Relaxed structures from a DFT study of these cases:
- Ni on Al's site in RuAl (Pm-3m)
- Ni on Ru's site in RuAl (Pm-3m)

They can include metastable forms and reference structures, such as a clean host or a free molecule. Learned potentials proposed many of the starting structures, and made any amorphous part.

A periodic cell (Al108NiRu107), relaxed in r2SCAN:
216
Lattice="8.9509 8.9509 8.9509 -8.9509 8.9509 -8.9509 -8.9509 -8.9509 8.9509" pbc="T T T"
Al -7.457 7.457 -7.457
Ru -8.951 5.971 -5.971
Ru -5.966 5.966 -5.966
Ru -5.971 8.951 -5.971
Al -10.441 4.476 -4.476
Al -7.461 4.476 -4.476
Al -4.475 4.475 -4.475
Al -7.463 7.463 -4.48
Al -4.476 7.461 -4.476
Al -4.476 10.441 -4.476
Ru -11.936 2.983 -2.983
Ru -8.951 2.982 -2.982
Ru -5.966 2.983 -2.983
Ru -2.985 2.985 -2.985
Ru -8.951 5.967 -2.984
Ru -5.968 5.968 -2.985
Ru -2.983 5.966 -2.983
Ru -5.967 8.951 -2.984
Ru -2.982 8.951 -2.982
Ru -2.983 11.936 -2.983
Al -13.431 1.488 -1.488
Al -10.444 1.49 -1.49
Al -7.458 1.49 -1.49
Al -4.471 1.488 -1.488
Al -1.494 1.494 -1.494
Al -10.443 4.475 -1.493
Al -7.458 4.475 -1.493
Al -4.475 4.475 -1.49
Al -1.488 4.471 -1.488
Al -7.461 7.461 -1.493
Al -4.475 7.458 -1.493
Al -1.49 7.458 -1.49
Al -4.475 10.443 -1.493
Al -1.49 10.444 -1.49
Al -1.488 13.431 -1.488
Ru -14.953 0 0
Ru -11.939 0 0
Ru -8.951 0 0
Ru -5.963 0 0
Ru -2.949 0 0
Ni 0 0 0
Ru 0 2.949 0
Ru -11.935 2.984 0
Ru -8.951 2.985 0
Ru -5.967 2.984 0
Ru -2.98 2.98 0
Ru -8.951 5.966 0
Ru -5.968 5.968 0
Ru -2.984 5.967 0
Ru 0 5.963 0
Ru -5.966 8.951 0
Ru -2.985 8.951 0
Ru 0 8.951 0
Ru -2.984 11.935 0
Ru 0 11.939 0
Ru 0 14.953 0
Al -13.431 -1.488 1.488
Al -10.444 -1.49 1.49
Al -7.458 -1.49 1.49
Al -4.471 -1.488 1.488
Al -1.494 -1.494 1.494
Al -13.431 1.488 1.488
Al -10.444 1.49 1.49
Al -7.458 1.49 1.49
Al -4.471 1.488 1.488
Al -1.494 1.494 1.494
Al 1.494 1.494 1.494
Al -10.443 4.475 1.493
Al -7.458 4.475 1.493
Al -4.475 4.475 1.49
Al -1.488 4.471 1.488
Al 1.488 4.471 1.488
Al -7.461 7.461 1.493
Al -4.475 7.458 1.493
Al -1.49 7.458 1.49
Al 1.49 7.458 1.49
Al -4.475 10.443 1.493
Al -1.49 10.444 1.49
Al 1.49 10.444 1.49
Al -1.488 13.431 1.488
Al 1.488 13.431 1.488
Ru 0 0 2.949
Ru -11.936 -2.983 2.983
Ru -8.951 -2.982 2.982
Ru -5.966 -2.983 2.983
Ru -2.985 -2.985 2.985
Ru -11.935 0 2.984
Ru -8.951 0 2.985
Ru -5.967 0 2.984
Ru -2.98 0 2.98
Ru -11.936 2.983 2.983
Ru -8.951 2.982 2.982
Ru -5.966 2.983 2.983
Ru -2.985 2.985 2.985
Ru 0 2.98 2.98
Ru 2.985 2.985 2.985
Ru -8.951 5.967 2.984
Ru -5.968 5.968 2.985
Ru -2.983 5.966 2.983
Ru 0 5.967 2.984
Ru 2.983 5.966 2.983
Ru -5.967 8.951 2.984
Ru -2.982 8.951 2.982
Ru 0 8.951 2.985
Ru 2.982 8.951 2.982
Ru -2.983 11.936 2.983
Ru 0 11.935 2.984
Ru 2.983 11.936 2.983
Al -10.441 -4.476 4.476
Al -7.461 -4.476 4.476
Al -4.475 -4.475 4.475
Al -10.443 -1.493 4.475
Al -7.458 -1.493 4.475
Al -4.475 -1.49 4.475
Al -1.488 -1.488 4.471
Al -10.443 1.493 4.475
Al -7.458 1.493 4.475
Al -4.475 1.49 4.475
Al -1.488 1.488 4.471
Al 1.488 1.488 4.471
Al -10.441 4.476 4.476
Al -7.461 4.476 4.476
Al -4.475 4.475 4.475
Al -1.49 4.475 4.475
Al 1.49 4.475 4.475
Al 4.475 4.475 4.475
Al -7.463 7.463 4.48
Al -4.476 7.461 4.476
Al -1.493 7.458 4.475
Al 1.493 7.458 4.475
Al 4.476 7.461 4.476
Al -4.476 10.441 4.476
Al -1.493 10.443 4.475
Al 1.493 10.443 4.475
Al 4.476 10.441 4.476
Ru -8.951 -5.971 5.971
Ru -5.966 -5.966 5.966
Ru -8.951 -2.984 5.967
Ru -5.968 -2.985 5.968
Ru -2.983 -2.983 5.966
Ru -8.951 0 5.966
Ru -5.968 0 5.968
Ru -2.984 0 5.967
Ru 0 0 5.963
Ru -8.951 2.984 5.967
Ru -5.968 2.985 5.968
Ru -2.983 2.983 5.966
Ru 0 2.984 5.967
Ru 2.983 2.983 5.966
Ru -8.951 5.971 5.971
Ru -5.966 5.966 5.966
Ru -2.985 5.968 5.968
Ru 0 5.968 5.968
Ru 2.985 5.968 5.968
Ru 5.966 5.966 5.966
Ru -5.971 8.951 5.971
Ru -2.984 8.951 5.967
Ru 0 8.951 5.966
Ru 2.984 8.951 5.967
Ru 5.971 8.951 5.971
Al -7.457 -7.457 7.457
Al -7.463 -4.48 7.463
Al -4.476 -4.476 7.461
Al -7.461 -1.493 7.461
Al -4.475 -1.493 7.458
Al -1.49 -1.49 7.458
Al -7.461 1.493 7.461
Al -4.475 1.493 7.458
Al -1.49 1.49 7.458
Al 1.49 1.49 7.458
Al -7.463 4.48 7.463
Al -4.476 4.476 7.461
Al -1.493 4.475 7.458
Al 1.493 4.475 7.458
Al 4.476 4.476 7.461
Al -7.457 7.457 7.457
Al -4.48 7.463 7.463
Al -1.493 7.461 7.461
Al 1.493 7.461 7.461
Al 4.48 7.463 7.463
Al 7.457 7.457 7.457
Ru -5.971 -5.971 8.951
Ru -5.967 -2.984 8.951
Ru -2.982 -2.982 8.951
Ru -5.966 0 8.951
Ru -2.985 0 8.951
Ru 0 0 8.951
Ru -5.967 2.984 8.951
Ru -2.982 2.982 8.951
Ru 0 2.985 8.951
Ru 2.982 2.982 8.951
Ru -5.971 5.971 8.951
Ru -2.984 5.967 8.951
Ru 0 5.966 8.951
Ru 2.984 5.967 8.951
Ru 5.971 5.971 8.951
Al -4.476 -4.476 10.441
Al -4.475 -1.493 10.443
Al -1.49 -1.49 10.444
Al -4.475 1.493 10.443
Al -1.49 1.49 10.444
Al 1.49 1.49 10.444
Al -4.476 4.476 10.441
Al -1.493 4.475 10.443
Al 1.493 4.475 10.443
Al 4.476 4.476 10.441
Ru -2.983 -2.983 11.936
Ru -2.984 0 11.935
Ru 0 0 11.939
Ru -2.983 2.983 11.936
Ru 0 2.984 11.935
Ru 2.983 2.983 11.936
Al -1.488 -1.488 13.431
Al -1.488 1.488 13.431
Al 1.488 1.488 13.431
Ru 0 0 14.953

A periodic cell (Al107NiRu108), relaxed in r2SCAN:
216
Lattice="8.9509 8.9509 8.9509 -8.9509 8.9509 -8.9509 -8.9509 -8.9509 8.9509" pbc="T T T"
Ru -8.954 5.976 -5.964
Ru -5.964 5.976 -5.964
Ru -5.989 8.973 -5.989
Al -10.443 4.475 -4.475
Al -7.459 4.478 -4.478
Al -4.475 4.475 -4.475
Al -7.459 7.463 -4.48
Al -4.473 7.456 -4.473
Al -4.48 10.443 -4.48
Ru -11.935 2.982 -2.983
Ru -8.95 2.983 -2.984
Ru -5.968 2.983 -2.984
Ru -2.983 2.982 -2.983
Ru -8.95 5.968 -2.984
Ru -5.969 5.968 -2.984
Ru -2.984 5.967 -2.984
Ru -5.964 8.948 -2.992
Ru -2.984 8.952 -2.984
Ru -2.984 11.933 -2.984
Al -13.431 1.492 -1.488
Al -10.445 1.492 -1.489
Al -7.459 1.492 -1.491
Al -4.473 1.492 -1.489
Al -1.488 1.492 -1.488
Al -10.443 4.476 -1.492
Al -7.459 4.474 -1.491
Al -4.476 4.476 -1.492
Al -1.495 4.478 -1.495
Al -7.459 7.461 -1.494
Al -4.475 7.459 -1.492
Al -1.492 7.459 -1.492
Al -4.478 10.443 -1.494
Al -1.491 10.443 -1.491
Al -1.492 13.426 -1.492
Ru -14.94 0.022 0.022
Ru -8.954 0.001 0.001
Ru -5.964 0.001 0.001
Ru 0.022 0.022 0.022
Ru -11.943 2.986 -0.003
Ru -8.954 2.983 0.001
Ru -5.964 2.983 0.001
Ru -2.975 2.986 -0.003
Ru 0.022 2.962 0.022
Ru -8.95 5.967 0
Ru -5.968 5.967 0
Ru -2.983 5.967 0.001
Ru -0.003 5.959 -0.003
Ru 0.001 8.948 0.001
Ru -5.968 8.952 -0.003
Ru -2.984 8.951 0
Ru -2.984 11.934 0
Ru 0.001 11.938 0.001
Ru -0.003 14.927 -0.003
Al -13.431 -1.488 1.492
Al -10.445 -1.489 1.492
Al -7.459 -1.491 1.492
Al -4.473 -1.489 1.492
Al -1.488 -1.488 1.492
Al -13.423 1.492 1.492
Al -10.449 1.492 1.492
Al -7.459 1.492 1.492
Al -4.469 1.492 1.492
Al -1.495 1.492 1.492
Ni 1.492 1.492 1.492
Al -10.445 4.473 1.492
Al -7.459 4.475 1.492
Al -4.473 4.473 1.492
Al -1.488 4.471 1.492
Al 1.492 4.479 1.492
Al -7.459 7.46 1.492
Al -4.477 7.46 1.492
Al -1.489 7.457 1.492
Al 1.492 7.453 1.492
Al -4.476 10.443 1.492
Al -1.491 10.443 1.492
Al 1.492 10.443 1.492
Al -1.489 13.429 1.492
Al 1.492 13.432 1.492
Al 1.492 16.406 1.492
Ru -11.935 -2.983 2.982
Ru -8.95 -2.984 2.983
Ru -5.968 -2.984 2.983
Ru -2.983 -2.983 2.982
Ru -11.943 -0.003 2.986
Ru -8.954 0.001 2.983
Ru -5.964 0.001 2.983
Ru -2.975 -0.003 2.986
Ru 0.022 0.022 2.962
Ru -11.943 2.986 2.986
Ru -8.954 2.983 2.983
Ru -5.964 2.983 2.983
Ru -2.975 2.986 2.986
Ru 0.022 2.962 2.962
Ru 2.962 2.962 2.962
Ru -8.95 5.967 2.983
Ru -5.968 5.967 2.983
Ru -2.983 5.967 2.982
Ru -0.003 5.959 2.986
Ru 2.986 5.959 2.986
Ru 0.001 8.948 2.983
Ru 2.983 8.948 2.983
Ru -5.968 8.952 2.987
Ru -2.984 8.951 2.983
Ru -2.984 11.934 2.983
Ru 0.001 11.938 2.983
Ru 2.983 11.938 2.983
Al -10.443 -4.475 4.475
Al -7.459 -4.478 4.478
Al -4.475 -4.475 4.475
Al -10.443 -1.492 4.476
Al -7.459 -1.491 4.474
Al -4.476 -1.492 4.476
Al -1.495 -1.495 4.478
Al -10.445 1.492 4.473
Al -7.459 1.492 4.475
Al -4.473 1.492 4.473
Al -1.488 1.492 4.471
Al 1.492 1.492 4.479
Al -10.443 4.476 4.476
Al -7.459 4.474 4.474
Al -4.476 4.476 4.476
Al -1.495 4.478 4.478
Al 1.492 4.471 4.471
Al 4.478 4.478 4.478
Al -7.459 7.461 4.478
Al -4.475 7.459 4.475
Al -1.492 7.459 4.476
Al 1.492 7.457 4.473
Al 4.476 7.459 4.476
Al -4.478 10.443 4.478
Al -1.491 10.443 4.474
Al 1.492 10.443 4.475
Al 4.474 10.443 4.474
Ru -8.954 -5.964 5.976
Ru -5.964 -5.964 5.976
Ru -8.95 -2.984 5.968
Ru -5.969 -2.984 5.968
Ru -2.984 -2.984 5.967
Ru -8.95 0 5.967
Ru -5.968 0 5.967
Ru -2.983 0.001 5.967
Ru -0.003 -0.003 5.959
Ru -8.95 2.983 5.967
Ru -5.968 2.983 5.967
Ru -2.983 2.982 5.967
Ru -0.003 2.986 5.959
Ru 2.986 2.986 5.959
Ru -8.95 5.968 5.968
Ru -5.969 5.968 5.968
Ru -2.984 5.967 5.967
Ru 0.001 5.967 5.967
Ru 2.982 5.967 5.967
Ru 5.967 5.967 5.967
Ru -5.964 8.948 5.976
Ru -2.984 8.952 5.968
Ru 0 8.951 5.967
Ru 2.983 8.951 5.967
Ru 5.968 8.952 5.968
Al -7.459 -4.48 7.463
Al -4.473 -4.473 7.456
Al -7.459 -1.494 7.461
Al -4.475 -1.492 7.459
Al -1.492 -1.492 7.459
Al -7.459 1.492 7.46
Al -4.477 1.492 7.46
Al -1.489 1.492 7.457
Al 1.492 1.492 7.453
Al -7.459 4.478 7.461
Al -4.475 4.475 7.459
Al -1.492 4.476 7.459
Al 1.492 4.473 7.457
Al 4.476 4.476 7.459
Al -7.459 7.463 7.463
Al -4.473 7.456 7.456
Al -1.492 7.459 7.459
Al 1.492 7.46 7.46
Al 4.475 7.459 7.459
Al 7.456 7.456 7.456
Ru -5.964 -2.992 8.948
Ru 0.001 0.001 8.948
Ru 0.001 2.983 8.948
Ru 2.983 2.983 8.948
Ru -5.964 5.976 8.948
Ru -2.992 8.948 8.948
Ru 5.976 8.948 8.948
Ru -5.989 -5.989 8.973
Ru -2.984 -2.984 8.952
Ru -5.968 -0.003 8.952
Ru -2.984 0 8.951
Ru -5.968 2.987 8.952
Ru -2.984 2.983 8.951
Ru -2.984 5.968 8.952
Ru 0 5.967 8.951
Ru 2.983 5.967 8.951
Ru 5.968 5.968 8.952
Al -4.48 -4.48 10.443
Al -4.478 -1.494 10.443
Al -1.491 -1.491 10.443
Al -4.476 1.492 10.443
Al -1.491 1.492 10.443
Al 1.492 1.492 10.443
Al -4.478 4.478 10.443
Al -1.491 4.474 10.443
Al 1.492 4.475 10.443
Al 4.474 4.474 10.443
Ru -2.984 -2.984 11.933
Ru -2.984 0 11.934
Ru 0.001 0.001 11.938
Ru -2.984 2.983 11.934
Ru 0.001 2.983 11.938
Ru 2.983 2.983 11.938
Al -1.492 -1.492 13.426
Al -1.489 1.492 13.429
Al 1.492 1.492 13.432
Ru -0.003 -0.003 14.927
Al 1.492 1.492 16.406
